Relaxed crystal structures

TlCu4Ga3Cl16 (C222), relaxed in r2SCAN:
{"group": "C222", "cell": {"a": 11.263, "b": 10.74, "c": 10.331}, "sites": [["Tl", "2a", 0, 0, 0], ["Ga", "2b", 0, 0.5, 0], ["Ga", "4k", 0.25, 0.25, 0.5089], ["Cu", "8l", 0.2654, 0.0166, 0.2513], ["Cl", "8l", 0.137, 0.1304, 0.1368], ["Cl", "8l", 0.6127, 0.1149, 0.1266], ["Cl", "8l", 0.3563, 0.3748, 0.6305], ["Cl", "8l", 0.3729, 0.139, 0.3892]]}

TlCu4Ga3Cl16 (C222), relaxed in PBE0:
{"group": "C222", "cell": {"a": 11.623, "b": 11.299, "c": 10.253}, "sites": [["Tl", "2a", 0, 0, 0], ["Ga", "2b", 0, 0.5, 0], ["Ga", "4k", 0.25, 0.25, 0.505], ["Cu", "8l", 0.2607, 0.0065, 0.2534], ["Cl", "8l", 0.1284, 0.1194, 0.1366], ["Cl", "8l", 0.6106, 0.1091, 0.1255], ["Cl", "8l", 0.3534, 0.3679, 0.628], ["Cl", "8l", 0.3643, 0.1407, 0.3843]]}

Cu7Hg2Ga7Cl32 (P1), relaxed in r2SCAN:
{"group": "P1", "cell": {"a": 8.034, "b": 7.866, "c": 20.188, "alpha": 89.98, "beta": 90.02, "gamma": 90.47}, "sites": [["Hg", "1a", 0, 0, 0], ["Hg", "1a", 0.3279, 0.2768, 0.3243], ["Cu", "1a", 0.502, 0.5039, -0.0466], ["Cu", "1a", 0.0566, 0.0976, 0.3319], ["Cu", "1a", 0.4726, 0.5309, 0.2469], ["Cu", "1a", -0.004, 0.0052, 0.46], ["Cu", "1a", 0.517, 0.4992, 0.4749], ["Cu", "1a", 0.0052, -0.0007, 0.7104], ["Cu", "1a", 0.4993, 0.5064, 0.7106], ["Ga", "1a", 0.2698, 0.729, 0.0884], ["Ga", "1a", 0.7373, 0.2813, 0.0881], ["Ga", "1a", 0.7423, 0.7619, 0.3482], ["Ga", "1a", 0.2497, 0.754, 0.5902], ["Ga", "1a", 0.7548, 0.2514, 0.5947], ["Ga", "1a", 0.2501, 0.2537, 0.8357], ["Ga", "1a", 0.7546, 0.7523, 0.8354], ["Cl", "1a", 0.296, 0.9605, 0.0166], ["Cl", "1a", 0.706, 0.0483, 0.0173], ["Cl", "1a", 0.7385, 0.4975, 0.0196], ["Cl", "1a", 0.2711, 0.5084, 0.022], ["Cl", "1a", 0.0196, 0.7664, 0.1232], ["Cl", "1a", 0.9823, 0.2401, 0.127], ["Cl", "1a", 0.526, 0.2673, 0.1526], ["Cl", "1a", 0.491, 0.7528, 0.148], ["Cl", "1a", 0.2288, 0.992, 0.2626], ["Cl", "1a", 0.7642, 0.9925, 0.2898], ["Cl", "1a", 0.7338, 0.5394, 0.2784], ["Cl", "1a", 0.2069, 0.5096, 0.2503], ["Cl", "1a", 0.9628, 0.7404, 0.4124], ["Cl", "1a", 0.9898, 0.2621, 0.4123], ["Cl", "1a", 0.5192, 0.2569, 0.416], ["Cl", "1a", 0.5151, 0.7469, 0.4079], ["Cl", "1a", 0.2388, 0.9813, 0.5277], ["Cl", "1a", 0.7561, 0.0187, 0.5359], ["Cl", "1a", 0.7525, 0.4934, 0.5403], ["Cl", "1a", 0.2613, 0.5215, 0.5305], ["Cl", "1a", 0.026, 0.7484, 0.6538], ["Cl", "1a", 0.9823, 0.2543, 0.6562], ["Cl", "1a", 0.5283, 0.2498, 0.6572], ["Cl", "1a", 0.4731, 0.7592, 0.6545], ["Cl", "1a", 0.2438, 0.0196, 0.7772], ["Cl", "1a", 0.7642, 0.9852, 0.7764], ["Cl", "1a", 0.7479, 0.5244, 0.7734], ["Cl", "1a", 0.2537, 0.4831, 0.7742], ["Cl", "1a", 0.9733, 0.7458, 0.9018], ["Cl", "1a", 0.0322, 0.2586, 0.9022], ["Cl", "1a", 0.4824, 0.2552, 0.8941], ["Cl", "1a", 0.5235, 0.7533, 0.8944]]}

Cu5Hg2Ga5Cl24 (P2), no spin, relaxed in r2SCAN:
{"group": "P2", "cell": {"a": 7.827, "b": 10.297, "c": 12.137, "beta": 106.98}, "sites": [["Cu", "1a", 0, 0, 0], ["Cu", "2e", 0.3264, 0.0032, 0.6645], ["Cu", "2e", 0.3472, 0.5, 0.6541], ["Hg", "1a", 0, 0.4789, 0], ["Hg", "1b", 0, 0.2461, 0.5], ["Ga", "1d", 0.5, 0.7537, 0.5], ["Ga", "2e", 0.1781, 0.751, 0.8311], ["Ga", "2e", 0.3417, 0.2392, 0.1778], ["Cl", "2e", 0.0554, 0.863, 0.1588], ["Cl", "2e", 0.092, 0.1121, 0.6824], ["Cl", "2e", 0.1062, 0.6181, 0.6848], ["Cl", "2e", 0.109, 0.3629, 0.1907], ["Cl", "2e", 0.2456, 0.1338, 0.0132], ["Cl", "2e", 0.2627, 0.6272, 0.9919], ["Cl", "2e", 0.2658, 0.3808, 0.4962], ["Cl", "2e", 0.2686, 0.8737, 0.503], ["Cl", "2e", 0.4059, 0.1086, 0.3242], ["Cl", "2e", 0.4105, 0.8693, 0.8376], ["Cl", "2e", 0.4175, 0.6386, 0.3406], ["Cl", "2e", 0.4459, 0.3735, 0.8282]]}

Cu5Hg2Ga5Cl24 (P2), relaxed in r2SCAN:
{"group": "P2", "cell": {"a": 7.822, "b": 10.292, "c": 12.146, "beta": 107.09}, "sites": [["Cu", "1a", 0, 0, 0], ["Cu", "2e", 0.3263, 0.0034, 0.6642], ["Cu", "2e", 0.3473, 0.5006, 0.6538], ["Hg", "1a", 0, 0.4801, 0], ["Hg", "1b", 0, 0.246, 0.5], ["Ga", "1d", 0.5, 0.7538, 0.5], ["Ga", "2e", 0.1788, 0.7518, 0.8311], ["Ga", "2e", 0.3414, 0.2392, 0.1778], ["Cl", "2e", 0.0553, 0.8632, 0.1588], ["Cl", "2e", 0.0918, 0.112, 0.6824], ["Cl", "2e", 0.1066, 0.6186, 0.685], ["Cl", "2e", 0.1086, 0.3632, 0.1905], ["Cl", "2e", 0.2456, 0.1339, 0.0131], ["Cl", "2e", 0.2632, 0.6277, 0.9919], ["Cl", "2e", 0.2659, 0.3808, 0.4962], ["Cl", "2e", 0.2684, 0.8738, 0.5028], ["Cl", "2e", 0.4051, 0.1083, 0.3239], ["Cl", "2e", 0.4114, 0.87, 0.8378], ["Cl", "2e", 0.4171, 0.6388, 0.3405], ["Cl", "2e", 0.4459, 0.3734, 0.8279]]}

TlCu4Ga3Cl16 (Cc), relaxed in r2SCAN:
{"group": "Cc", "cell": {"a": 15.497, "b": 15.427, "c": 10.386, "beta": 89.77}, "sites": [["Tl", "4a", 0.125, 0.8741, 0.25], ["Ga", "4a", 0.3698, 0.6241, 0.256], ["Ga", "4a", 0.3797, 0.1265, 0.2557], ["Ga", "4a", 0.626, 0.8782, 0.2479], ["Cu", "4a", -0.0135, 0.0137, 0.0047], ["Cu", "4a", 0.2523, 0.7364, -0.0072], ["Cu", "4a", 0.2613, 0.248, 0.0132], ["Cu", "4a", 0.4994, 0.0028, 0.0014], ["Cl", "4a", 0.1141, 0.0048, 0.1068], ["Cl", "4a", 0.1294, 0.7426, 0.1076], ["Cl", "4a", 0.9864, 0.8704, 0.3779], ["Cl", "4a", 0.2554, 0.8718, 0.392], ["Cl", "4a", 0.3723, 0.7392, 0.1309], ["Cl", "4a", 0.3647, 0.5077, 0.1329], ["Cl", "4a", 0.2551, 0.6274, 0.3812], ["Cl", "4a", 0.4847, 0.6189, 0.3779], ["Cl", "4a", 0.3835, 0.2441, 0.1347], ["Cl", "4a", 0.3776, 0.0108, 0.1317], ["Cl", "4a", 0.2633, 0.1312, 0.377], ["Cl", "4a", 0.4945, 0.1236, 0.3793], ["Cl", "4a", 0.6235, 0.9946, 0.1257], ["Cl", "4a", 0.6304, 0.7601, 0.1299], ["Cl", "4a", 0.5098, 0.8761, 0.3702], ["Cl", "4a", 0.7447, 0.8834, 0.3645]]}

Cu7Hg2Ga7Cl32 (P1), relaxed in r2SCAN:
{"group": "P1", "cell": {"a": 7.802, "b": 15.417, "c": 10.284, "alpha": 89.77, "beta": 89.91, "gamma": 88.72}, "sites": [["Hg", "1a", 0, 0, 0.005], ["Hg", "1a", 0.7555, 0.3739, 0.2498], ["Cu", "1a", 0.4886, 0.2552, 0.9893], ["Cu", "1a", 0.0338, 0.4858, 1.0035], ["Cu", "1a", 0.5139, 0.7346, 0.0008], ["Cu", "1a", 0.0022, -0.0064, 0.4961], ["Cu", "1a", 0.5109, 0.2526, 0.4838], ["Cu", "1a", 1.0102, 0.4998, 0.4946], ["Cu", "1a", 0.5121, 0.7296, 0.4969], ["Ga", "1a", 0.2583, 0.1259, 0.2564], ["Ga", "1a", 0.2704, 0.6125, 0.2504], ["Ga", "1a", 0.7517, 0.8609, 0.2567], ["Ga", "1a", 0.7396, 0.1192, 0.7391], ["Ga", "1a", 0.2579, 0.3695, 0.7423], ["Ga", "1a", 0.7707, 0.6175, 0.7558], ["Ga", "1a", 0.2646, 0.8614, 0.7416], ["Cl", "1a", 0.0148, 0.1359, 0.1362], ["Cl", "1a", 0.4706, 0.1194, 0.1199], ["Cl", "1a", 0.2474, 0.2355, 0.3874], ["Cl", "1a", 0.2427, 0.0016, 0.3632], ["Cl", "1a", 0.4845, 0.3676, 0.1198], ["Cl", "1a", 0.022, 0.3621, 0.1133], ["Cl", "1a", 0.7561, 0.2316, 0.3815], ["Cl", "1a", 0.7624, 0.5065, 0.388], ["Cl", "1a", 0.0441, 0.6155, 0.124], ["Cl", "1a", 0.5024, 0.6134, 0.1273], ["Cl", "1a", 0.2695, 0.5022, 0.3839], ["Cl", "1a", 0.2704, 0.7328, 0.3693], ["Cl", "1a", 0.9903, 0.8555, 0.1337], ["Cl", "1a", 0.53, 0.8638, 0.1268], ["Cl", "1a", 0.7639, 0.7457, 0.3793], ["Cl", "1a", 0.7585, 0.982, 0.3681], ["Cl", "1a", 0.5115, 0.1138, 0.6215], ["Cl", "1a", 0.9837, 0.1113, 0.6325], ["Cl", "1a", 0.7356, -0.0053, 0.8595], ["Cl", "1a", 0.7439, 0.2259, 0.8774], ["Cl", "1a", 0.0278, 0.373, 0.6202], ["Cl", "1a", 0.4941, 0.3666, 0.6237], ["Cl", "1a", 0.2537, 0.2471, 0.8547], ["Cl", "1a", 0.2662, 0.4867, 0.8615], ["Cl", "1a", 0.5323, 0.6175, 0.6399], ["Cl", "1a", 1.0009, 0.6237, 0.6348], ["Cl", "1a", 0.776, 0.5036, 0.8823], ["Cl", "1a", 0.7589, 0.7371, 0.8759], ["Cl", "1a", 0.0293, 0.8681, 0.6252], ["Cl", "1a", 0.4916, 0.8622, 0.618], ["Cl", "1a", 0.2737, 0.9826, 0.8622], ["Cl", "1a", 0.2632, 0.7526, 0.8786]]}
